Relaxed surfaces of SrHfSb2 (R-3m)

Miller indices refer to the conventional cell with roughly a = 4.3 Å, c = 22.8 Å. A slab's termination, or an adsorbate's site, needn't be the most stable one. Unless it was free, the lattice is the bulk crystal's, which may come from another functional.

A (10-14) slab (5 Hf, 10 Sb and 5 Sr atoms), relaxed in r2SCAN+rVV10:
20
Lattice="4.2681 0 0 0 8.989 0 0 0 28.0736" pbc="T T F"
Sb 0 5.433 7.592
Sr 2.134 2.875 7.748
Sb 0 0.351 7.931
Hf 2.134 7.325 8.132
Hf 0 0.479 10.909
Sr 0 4.918 10.918
Sb 2.134 7.424 10.905
Sb 2.134 2.46 11.063
Sb 0 0.46 13.868
Hf 2.134 2.468 14.037
Sr 2.134 6.962 14.037
Sb 0 4.476 14.206
Sb 2.134 2.476 17.011
Sr 0 0.017 17.156
Hf 0 4.457 17.165
Sb 2.134 6.501 17.169
Hf 2.134 6.6 19.941
Sb 0 4.585 20.143
Sr 2.134 2.061 20.325
Sb 0 8.492 20.482
